Relaxed surfaces of Ca2ZrPbO6 (R-3)

Miller indices refer to the conventional cell with roughly a = 5.7 Å, c = 30.5 Å. A slab's termination, or an adsorbate's site, needn't be the most stable one. Unless it was free, the lattice is the bulk crystal's, which may come from another functional.

A (0001) slab (4 Ca, 12 O, 2 Pb and 2 Zr atoms), relaxed in r2SCAN with the first 8 atoms held:
20
Lattice="5.6384 0 0 -2.8192 4.883 0 0 0 24.3813" pbc="T T F"
O 2.142 0.101 10.758
O 4.48 1.804 10.758
O 1.836 2.977 10.758
Ca 0 0 11.688
Ca 2.819 1.628 12.531
O 0.734 1.489 13.469
O -1.896 3.503 13.469
O 1.163 4.774 13.469
Ca 0 0 7.898
O 1.001 1.85 8.468
O -1.718 3.091 8.468
O 0.717 4.825 8.468
Zr 2.819 1.628 9.386
Zr 0 3.255 9.771
Pb 0 3.255 14.531
Pb 0 0 14.909
O -0.747 1.71 15.93
O 1.712 3.381 15.93
O -0.965 4.675 15.93
Ca 2.819 1.628 16.545

A (01-18) slab (16 Ca, 48 O, 8 Pb and 8 Zr atoms), relaxed in r2SCAN:
80
Lattice="5.6384 0 0 0 16.5435 0 0 0 26.8655" pbc="T T F"
O 1.118 15.83 7.531
O 1.189 7.363 7.81
O 2.248 2.202 8.345
O 2.278 10.219 8.412
O 3.679 14.639 8.356
O 3.782 6.379 8.453
Pb 2.717 0.144 8.615
Ca 2.774 12.556 8.724
Zr 2.716 8.279 8.781
Ca 2.767 4.383 8.872
Pb 5.598 15.067 9.111
Ca 0.143 2.435 9.187
Zr 5.592 6.747 9.212
Ca 0.134 10.561 9.156
O 0.662 12.961 9.353
O 4.627 0.529 9.502
O 0.632 4.758 9.537
O 4.673 8.644 9.568
O 1.587 16.064 10.341
O 1.684 7.759 10.393
O 3.986 11.736 10.447
O 3.978 3.491 10.621
O 4.893 14.746 11.243
O 4.982 6.389 11.349
O 0.902 10.723 11.316
O 0.976 2.522 11.352
Pb 5.627 12.777 11.533
Zr 5.63 4.493 11.65
Ca 5.62 0.443 11.802
Ca 0.007 8.645 11.823
Ca 2.807 15.239 12.07
Zr 2.822 2.863 12.209
Ca 2.845 6.864 12.169
Pb 2.831 11.117 12.167
O 1.896 13.154 12.423
O 1.838 4.797 12.519
O 3.493 0.962 12.586
O 3.558 9.148 12.596
O 4.478 3.888 13.235
O 4.461 12.177 13.237
O 1.177 7.876 13.628
O 1.161 16.165 13.63
O 2.145 2.547 14.28
O 2.08 10.905 14.269
O 3.801 15.256 14.347
O 3.742 6.899 14.443
Zr 2.817 0.647 14.656
Pb 2.808 8.936 14.699
Ca 2.793 13.189 14.697
Ca 2.831 4.814 14.795
Ca 5.631 11.408 15.043
Ca 0.018 3.066 15.064
Zr 0.008 15.56 15.215
Pb 0.011 7.276 15.333
O 4.663 0.987 15.514
O 4.736 9.33 15.55
O 0.657 13.664 15.516
O 0.745 5.307 15.623
O 1.66 0.018 16.244
O 1.652 8.318 16.419
O 4.051 3.989 16.525
O 3.954 12.295 16.473
O 0.965 11.409 17.297
O 5.006 15.295 17.328
O 1.012 2.981 17.363
O 4.977 7.092 17.512
Ca 5.496 1.074 17.679
Ca 5.504 9.492 17.709
Zr 0.046 13.306 17.654
Pb 0.041 4.986 17.755
Ca 2.871 15.67 17.994
Ca 2.864 7.497 18.141
Zr 2.922 11.774 18.085
Pb 2.921 3.366 18.251
O 1.857 13.674 18.413
O 3.39 1.307 18.521
O 1.96 5.414 18.509
O 3.36 9.834 18.453
O 4.449 12.69 19.056
O 4.52 4.223 19.335

A (10-14) slab (12 Ca, 36 O, 6 Pb and 6 Zr atoms), relaxed in r2SCAN:
60
Lattice="5.6384 0 0 0 12.1045 0 0 0 25.9518" pbc="T T F"
O 0.685 2.648 7.646
O 0.693 8.564 7.553
O 1.805 11.597 7.735
Ca 2.67 1.657 7.912
O 1.767 5.519 7.912
Ca 2.704 7.615 7.92
Pb 0.054 10.455 8.061
Zr 0.138 4.43 8.255
O 4.459 0.026 8.589
O 4.436 6.046 8.712
O 3.916 9.333 8.853
O 3.928 3.383 8.963
Pb 2.804 11.001 9.622
Ca 5.567 1.706 9.716
Zr 2.883 4.992 9.68
Ca 5.608 7.778 9.755
O 0.899 10.085 10.043
O 2.106 1.008 10.107
O 0.964 4.109 10.051
O 2.167 7.041 10.207
O 3.525 5.159 11.621
O 3.579 11.174 11.617
O 4.723 2.048 11.842
O 4.656 8.059 11.893
Pb 2.814 1.122 12.125
Ca 5.625 4.27 12.11
Zr 2.818 7.186 12.136
Ca 5.633 10.25 12.096
O 1.656 2.727 12.948
O 1.659 8.691 12.911
O 1.16 6.04 13.041
O 1.164 12.004 13.003
Pb 0.005 1.505 13.827
Zr 0.002 7.545 13.816
Ca 2.833 10.461 13.842
Ca 2.825 4.481 13.856
O 3.734 0.579 14.11
O 3.801 6.672 14.059
O 4.878 3.557 14.335
O 4.933 9.572 14.331
O 0.652 7.69 15.744
O 0.714 1.619 15.845
O 1.92 4.646 15.908
O 1.855 10.622 15.901
Ca 2.891 0.921 16.235
Ca 2.849 6.953 16.197
Pb 0.015 3.73 16.33
Zr 5.575 9.739 16.272
O 4.53 11.348 16.989
O 4.542 5.398 17.099
O 4.021 8.685 17.24
O 3.999 2.6 17.362
Zr 2.682 10.301 17.697
Pb 2.765 4.276 17.891
Ca 0.149 0.969 18.039
Ca 0.116 7.116 18.032
O 1.052 9.212 18.04
O 1.014 3.134 18.216
O 2.134 12.083 18.306
O 2.127 6.167 18.399

A (2 -1 -1 12) slab (24 Ca, 72 O, 12 Pb and 12 Zr atoms), relaxed in r2SCAN:
120
Lattice="9.766 0 0 3.2553 15.2085 0 0 0 27.2905" pbc="T T F"
O 8.319 6.897 7.535
O 5.027 14.682 7.837
O 10.181 4.506 8.646
Ca 4.753 11.117 8.608
Ca 8.081 3.391 8.674
O 6.833 12.348 8.707
O 6.309 4.804 8.777
Pb 6.608 6.849 8.784
O 3.094 12.595 8.803
Zr 3.405 14.525 8.931
O 6.232 8.972 9.032
Pb 9.748 6.538 9.068
O 9.797 8.84 9.137
O 9.408 1.371 9.194
Ca 8.024 10.317 9.209
Zr 6.454 14.248 9.216
O 3.407 1.248 9.286
Ca 1.526 2.607 9.321
O 3.404 9.36 9.37
O 6.632 1.798 9.613
O 8.045 6.5 10.395
O 5.092 6.714 10.434
O 4.81 14.206 10.419
O 1.588 6.842 10.452
Pb 11.384 9.101 10.48
Zr 4.903 1.529 10.587
Ca 3.286 5.359 10.577
Ca 9.793 13.129 10.631
O 11.671 14.426 10.561
O 8.048 14.554 10.552
Pb 4.846 8.779 10.889
O 5.029 11.038 10.936
Zr 8.11 1.201 11.011
O 8.378 3.387 11.046
O 11.084 11.181 11.108
O 4.567 3.487 11.2
Ca 6.513 4.769 11.171
O 8.294 11.302 11.236
Ca 3.212 12.422 11.197
O 1.76 3.662 11.372
O 3.091 8.676 12.136
O 6.431 1.064 12.181
O 10.028 8.764 12.287
O 3.55 1.27 12.394
O 9.613 1.446 12.436
Ca 8.148 7.463 12.405
O 6.407 8.995 12.357
Zr 9.791 3.622 12.497
Pb 6.52 11.241 12.452
Ca 4.881 15.177 12.502
Zr 3.271 3.21 12.925
O 3.419 5.435 12.929
Pb 9.788 10.801 12.856
O 9.842 13.073 12.947
Ca 1.625 6.942 12.992
Ca 8.138 14.628 13.035
O 9.516 5.567 13.098
O 6.282 13.269 13.119
O 6.602 5.794 13.273
O 3.389 13.427 13.255
O 1.536 3.143 14.018
O 8.004 10.719 14.036
O 8.388 3.37 14.192
O 5.112 10.877 14.172
Ca 6.513 1.995 14.298
Ca 3.256 9.518 14.256
O 11.318 11.072 14.343
O 4.719 3.503 14.361
Zr 4.868 5.727 14.366
Pb 11.372 13.345 14.434
Zr 8.113 5.315 14.794
Ca 6.512 8.969 14.788
Pb 4.873 12.905 14.839
Ca 9.756 1.475 14.885
O 8.291 7.491 14.855
O 4.588 7.668 14.896
O 4.987 15.151 14.934
O 7.876 0.173 15.004
O 1.708 7.873 15.11
O 5.047 0.261 15.155
O 6.378 5.275 15.918
Ca 1.626 4.169 16.119
O 3.571 5.45 16.091
Ca 8.182 11.724 16.093
O 3.1 12.843 16.055
O 9.526 5.55 16.245
O 10.076 12.964 16.182
Zr 9.794 7.737 16.28
Pb 3.292 0.158 16.402
O 6.364 13.108 16.354
Ca 4.852 3.578 16.713
Zr 3.235 7.409 16.704
O 3.345 9.591 16.738
O 9.489 9.72 16.73
Ca 11.367 11.017 16.66
O 6.551 2.096 16.838
Pb 9.776 15.044 16.811
O 3.047 2.223 16.857
O 9.859 2.438 16.895
O 6.584 9.94 16.871
O 11.272 7.139 17.678
O 7.989 14.786 17.92
Ca 6.613 6.33 17.97
O 4.731 7.689 18.004
O 8.496 7.567 18.096
Zr 4.94 9.898 18.075
Ca 3.37 13.828 18.082
O 8.107 0.097 18.153
Pb 8.156 2.399 18.223
O 5.162 15.174 18.258
Zr 7.988 9.621 18.359
Pb 1.53 2.088 18.506
O 1.829 4.134 18.514
O 8.3 11.551 18.488
O 7.723 4.431 18.645
Ca 9.824 5.546 18.617
O 4.561 11.798 18.584
Ca 6.64 13.029 18.683
O 6.367 9.463 19.453
O 9.586 2.04 19.755
